Relaxed structures: Fe2Rh3Cu

Films of Fe2Rh3Cu with (10-10) faces were cut to different thicknesses. Each has the bulk's composition, and bare surfaces. Indices refer to the conventional cell of the ordered crystal (P-3m1). On the cubic axes of the simpler crystal in which Fe and Cu aren't told apart, (10-10) is of the type {211}. The in-plane lattice was held at the bulk's, and all atoms relaxed.

Fe2Rh3Cu (P-3m1), spin-polarized, relaxed in r2SCAN:
{"group": "P-3m1", "cell": {"a": 4.207, "c": 10.299}, "sites": [["Cu", "2d", "1/3", "2/3", 0.6681], ["Fe", "1a", 0, 0, 0], ["Fe", "1b", 0, 0, 0.5], ["Fe", "2d", "1/3", "2/3", 0.1749], ["Rh", "2c", 0, 0, 0.2467], ["Rh", "2d", "1/3", "2/3", 0.4186], ["Rh", "2d", "1/3", "2/3", 0.9202]]}

The (10-10) surface of Fe2Rh3Cu (P-3m1), 3.6 Å film, spin-polarized, relaxed in PBEsol (doubtful: the cell's symmetry or starting geometry may have kept it from a lower structure):
12
Lattice="4.1688 0 0 0 10.2011 0 0 0 15.4068" pbc="T T F"
Cu 0 6.732 6.421
Fe 0 1.695 6.553
Rh 0 9.32 6.643
Rh 0 4.167 6.666
Fe 2.084 0 7.703
Rh 2.084 2.539 7.659
Fe 2.084 5.101 7.703
Rh 2.084 7.663 7.748
Rh 0 6.034 8.741
Rh 0 0.881 8.764
Fe 0 8.506 8.854
Cu 0 3.469 8.986

The (10-10) surface of Fe2Rh3Cu (P-3m1), 3.6 Å film, spin-polarized, relaxed in r2SCAN:
12
Lattice="4.2072 0 0 0 10.2994 0 0 0 15.4068" pbc="T T F"
Cu 0 6.806 6.451
Fe 0 1.732 6.599
Rh 0 4.222 6.631
Rh 0 9.455 6.59
Fe 2.104 0 7.703
Rh 2.104 2.567 7.677
Fe 2.104 5.15 7.703
Rh 2.104 7.733 7.73
Rh 0 0.845 8.816
Rh 0 6.077 8.776
Fe 0 8.568 8.807
Cu 0 3.494 8.956

The (10-10) surface of Fe2Rh3Cu (P-3m1), 7.2 Å film, spin-polarized, relaxed in PBEsol (doubtful: the cells may differ in a second way, such as a distortion that only some of them made, so their differences needn't come from the stated change):
24
Lattice="4.1688 0 0 0 10.2011 0 0 0 19.0171" pbc="T T F"
Cu 0 6.99 6.798
Fe 0 1.921 6.867
Rh 0 4.466 6.885
Rh 0 9.572 6.851
Rh 2.084 8.22 7.546
Fe 2.084 0.598 7.576
Rh 2.084 3.068 7.575
Fe 2.084 5.697 7.613
Rh 0 0.689 9.095
Cu 0 3.187 9.13
Rh 0 5.79 9.106
Fe 0 8.295 9.058
Rh 2.084 4.411 9.911
Cu 2.084 7.014 9.887
Rh 2.084 9.512 9.922
Fe 2.084 1.906 9.959
Fe 0 4.504 11.404
Rh 0 7.133 11.442
Fe 0 9.603 11.441
Rh 0 1.981 11.471
Rh 2.084 5.735 12.133
Rh 2.084 0.629 12.166
Cu 2.084 3.211 12.219
Fe 2.084 8.28 12.151

The (10-10) surface of Fe2Rh3Cu (P-3m1), 7.2 Å film, spin-polarized, relaxed in r2SCAN (doubtful):
24
Lattice="4.2072 0 0 0 10.2994 0 0 0 19.0171" pbc="T T F"
Cu 0 6.805 6.497
Fe 0 1.721 6.594
Rh 0 4.245 6.576
Rh 0 9.448 6.6
Fe 2.104 0.005 7.596
Rh 2.104 2.533 7.654
Fe 2.104 5.152 7.735
Rh 2.104 7.724 7.661
Rh 0 0.799 8.925
Cu 0 3.382 8.936
Rh 0 5.975 8.888
Fe 0 8.506 8.904
Fe 2.104 1.794 10.113
Rh 2.104 4.324 10.129
Cu 2.104 6.917 10.081
Rh 2.104 9.501 10.092
Fe 0 5.147 11.282
Rh 0 2.575 11.356
Rh 0 7.766 11.363
Fe 0 10.294 11.421
Rh 2.104 0.852 12.417
Rh 2.104 6.054 12.441
Fe 2.104 8.578 12.423
Cu 2.104 3.495 12.52

The (10-10) surface of Fe2Rh3Cu (P-3m1), 10.8 Å film, spin-polarized, relaxed in PBEsol (doubtful: the cell's symmetry or starting geometry may have kept it from a lower structure):
36
Lattice="4.1688 0 0 0 10.2011 0 0 0 22.6274" pbc="T T F"
Fe 0 1.707 6.608
Rh 0 4.215 6.649
Cu 0 6.744 6.554
Rh 0 9.367 6.657
Fe 2.084 0.073 7.589
Rh 2.084 2.572 7.648
Fe 2.084 5.189 7.694
Rh 2.084 7.724 7.664
Rh 0 0.782 8.922
Rh 0 5.905 8.93
Fe 0 8.392 8.893
Cu 0 3.331 8.961
Fe 2.084 1.799 10.085
Rh 2.084 4.296 10.117
Cu 2.084 6.851 10.085
Rh 2.084 9.416 10.092
Fe 0 0 11.314
Rh 0 2.503 11.328
Fe 0 5.101 11.314
Rh 0 7.698 11.299
Rh 2.084 0.786 12.535
Cu 2.084 3.35 12.543
Rh 2.084 5.905 12.51
Fe 2.084 8.402 12.542
Fe 0 1.809 13.734
Rh 0 4.297 13.697
Cu 0 6.87 13.666
Rh 0 9.419 13.705
Fe 2.084 5.012 14.934
Rh 2.084 2.477 14.963
Rh 2.084 7.629 14.98
Fe 2.084 10.128 15.039
Rh 0 0.834 15.971
Rh 0 5.987 15.979
Fe 0 8.495 16.02
Cu 0 3.457 16.073

The (10-10) surface of Fe2Rh3Cu (P-3m1), 10.8 Å film, spin-polarized, relaxed in r2SCAN:
36
Lattice="4.2072 0 0 0 10.2994 0 0 0 22.6274" pbc="T T F"
Cu 0 6.826 6.491
Fe 0 1.753 6.569
Rh 0 4.276 6.566
Rh 0 9.478 6.558
Fe 2.104 0.013 7.59
Rh 2.104 2.55 7.636
Rh 2.104 7.744 7.64
Fe 2.104 5.168 7.746
Rh 0 0.819 8.891
Cu 0 3.406 8.918
Rh 0 6.003 8.891
Fe 0 8.52 8.855
Fe 2.104 1.798 10.089
Rh 2.104 4.314 10.125
Cu 2.104 6.9 10.085
Rh 2.104 9.489 10.083
Fe 0 0 11.314
Rh 0 2.531 11.327
Fe 0 5.15 11.314
Rh 0 7.768 11.3
Rh 2.104 0.811 12.545
Cu 2.104 3.399 12.543
Rh 2.104 5.985 12.503
Fe 2.104 8.501 12.538
Rh 0 4.297 13.736
Cu 0 6.893 13.71
Rh 0 9.481 13.736
Fe 0 1.78 13.772
Fe 2.104 5.131 14.882
Rh 2.104 2.556 14.988
Rh 2.104 7.75 14.991
Fe 2.104 10.286 15.037
Rh 0 0.821 16.069
Cu 0 3.473 16.136
Rh 0 6.023 16.062
Fe 0 8.547 16.059
